Relaxed structures: P-4m2 AlGaAs2(112) [zincblende (110)] on P42/mnm CoF2(100)

1 cell of AlGaAs2(112) on 3 of CoF2(100), with [1-10] along [01-1]; the film is strained by +0.3% and −2.7% in the plane and +0.7% along its normal. The learned potential PET-MAD placed the film on the substrate, for up to three pairs of terminations. DFT then relaxed up to 6 Å on each side of the interface, with the rest of the substrate held and the rest of the film rigid, and the same atoms of each slab alone.

The interface (11 Al, 22 As, 24 Co, 48 F and 11 Ga atoms), relaxed in r2SCAN+rVV10:
116
Lattice="3.1789 4.6316 0 -6.3578 4.6316 0 0 0 53.76" pbc="T T F"
F -0.003 1.695 6.898
F -3.181 6.327 6.898
F -0.003 6.327 6.898
Co -1.591 2.273 7.854
Co -4.77 6.904 7.854
Co -1.591 6.904 7.854
F -3.179 3.332 8.73
F 0 3.332 8.73
F -3.179 7.963 8.73
F -4.769 5.594 9.35
F -1.59 5.594 9.35
F 1.589 5.594 9.35
Co -0.001 0.003 10.23
Co -3.179 4.634 10.23
Co -0.001 4.634 10.23
F -4.77 3.704 11.129
F -1.591 3.704 11.129
F 1.588 3.704 11.129
F 0 1.393 11.666
F -3.179 6.025 11.666
F 0 6.025 11.666
Co -1.589 2.316 12.571
Co 1.589 2.316 12.571
Co -1.589 6.947 12.571
F -3.179 3.226 13.482
F 0 3.226 13.482
F -3.179 7.858 13.482
F -4.768 5.542 13.977
F -1.589 5.542 13.977
F 1.589 5.542 13.977
Co 0 0 14.887
Co -3.179 4.632 14.887
Co 0 4.632 14.887
F -4.768 3.721 15.797
F -1.589 3.721 15.797
F 1.589 3.721 15.797
F 0 1.405 16.293
F -3.179 6.037 16.293
F 0 6.037 16.293
Co -1.589 2.316 17.203
Co 1.589 2.316 17.203
Co -1.589 6.947 17.203
F -3.179 3.226 18.113
F 0 3.226 18.113
F -3.179 7.858 18.113
F -4.768 5.542 18.608
F -1.589 5.542 18.608
F 1.589 5.542 18.608
Co 0 0 19.519
Co -3.179 4.632 19.519
Co 0 4.632 19.519
F -1.574 3.742 20.451
F 1.582 3.73 20.453
F -4.774 3.756 20.463
F 0.014 6.074 20.839
F -3.155 6.108 20.896
F -0.016 1.368 21.007
Co 1.587 2.324 21.825
Co -1.525 6.902 21.847
Co -1.645 2.375 21.906
F -3.213 3.157 22.75
F -3.165 7.757 22.909
F 0.013 3.068 22.969
F 1.477 5.381 23.084
F -4.572 5.63 23.284
F -1.602 5.543 23.363
Co 0.097 0.282 23.762
Co -0.053 4.588 24.374
Co -2.904 6.433 24.625
F -1.684 7.918 25.138
F 2.374 4.713 25.411
F 0.132 6.332 25.386
Al -3.403 3.204 26.25
As -0.911 3.532 26.379
As -3.99 5.659 26.563
Ga -0.03 1.314 26.788
Ga -0.157 4.64 28.45
Al -3.238 6.928 28.511
As -0.837 6.965 28.474
As 2.277 4.6 28.583
Al -0.101 1.161 30.547
Ga -3.265 3.473 30.51
As -0.851 3.477 30.5
As -4.04 5.791 30.525
Al -0.101 4.621 32.533
As 2.311 4.643 32.539
As -0.857 6.939 32.532
Ga -3.274 6.952 32.538
Al -3.274 3.459 34.549
As -4.03 5.777 34.548
Ga -0.089 1.158 34.554
As -0.862 3.481 34.554
Ga -0.083 4.628 36.57
As 2.334 4.615 36.564
Al -3.268 6.928 36.565
As -0.857 6.951 36.571
Al -0.083 1.134 38.581
Ga -3.256 3.465 38.586
As -0.839 3.452 38.58
As -4.03 5.788 38.586
Al -0.078 4.604 40.597
As 2.334 4.626 40.602
Ga -3.25 6.935 40.602
As -0.833 6.922 40.596
Ga -0.063 1.16 42.598
Al -3.26 3.467 42.586
As -0.84 3.483 42.627
As -3.997 5.798 42.639
As 2.343 4.615 44.61
As -0.853 6.931 44.592
Ga -0.078 4.602 44.711
Al -3.273 6.919 44.729
Al 0.163 1.495 46.201
Ga -3.002 3.794 46.181
As -0.722 3.629 46.886
As -3.908 5.913 46.877

The strained slab of P-4m2 AlGaAs2(112) [zincblende (110)] alone (11 Al, 22 As and 11 Ga atoms), relaxed in r2SCAN+rVV10:
44
Lattice="3.1789 4.6316 0 -6.3578 4.6316 0 0 0 34.56" pbc="T T F"
As -0.717 3.638 6.953
As -3.912 5.938 6.956
Ga 0.161 1.509 7.653
Al -3.003 3.819 7.653
Ga -0.085 4.626 9.132
Al -3.264 6.928 9.113
As 2.338 4.626 9.242
As -0.842 6.953 9.239
As -0.826 3.496 11.207
As -4.009 5.83 11.206
Al -0.074 1.171 11.254
Ga -3.251 3.501 11.258
Al -0.085 4.632 13.245
As -0.841 6.95 13.244
As 2.326 4.654 13.251
Ga -3.258 6.963 13.251
Ga -0.073 1.169 15.267
Al -3.258 3.47 15.261
As -0.847 3.492 15.267
As -4.014 5.788 15.26
Ga -0.067 4.638 17.283
As 2.35 4.625 17.276
Al -3.253 6.939 17.277
As -0.841 6.962 17.283
Al -0.068 1.145 19.293
Ga -3.241 3.476 19.299
As -0.823 3.463 19.292
As -4.014 5.799 19.299
Al -0.062 4.615 21.309
As 2.35 4.637 21.315
Ga -3.235 6.946 21.315
As -0.818 6.933 21.308
Ga -0.047 1.171 23.31
Al -3.244 3.478 23.299
As -0.824 3.494 23.34
As -3.982 5.809 23.351
As 2.358 4.626 25.322
As -0.837 6.942 25.304
Ga -0.062 4.613 25.423
Al -3.257 6.93 25.442
Al 0.179 1.506 26.914
Ga -2.986 3.805 26.893
As -0.706 3.64 27.599
As -3.892 5.923 27.589
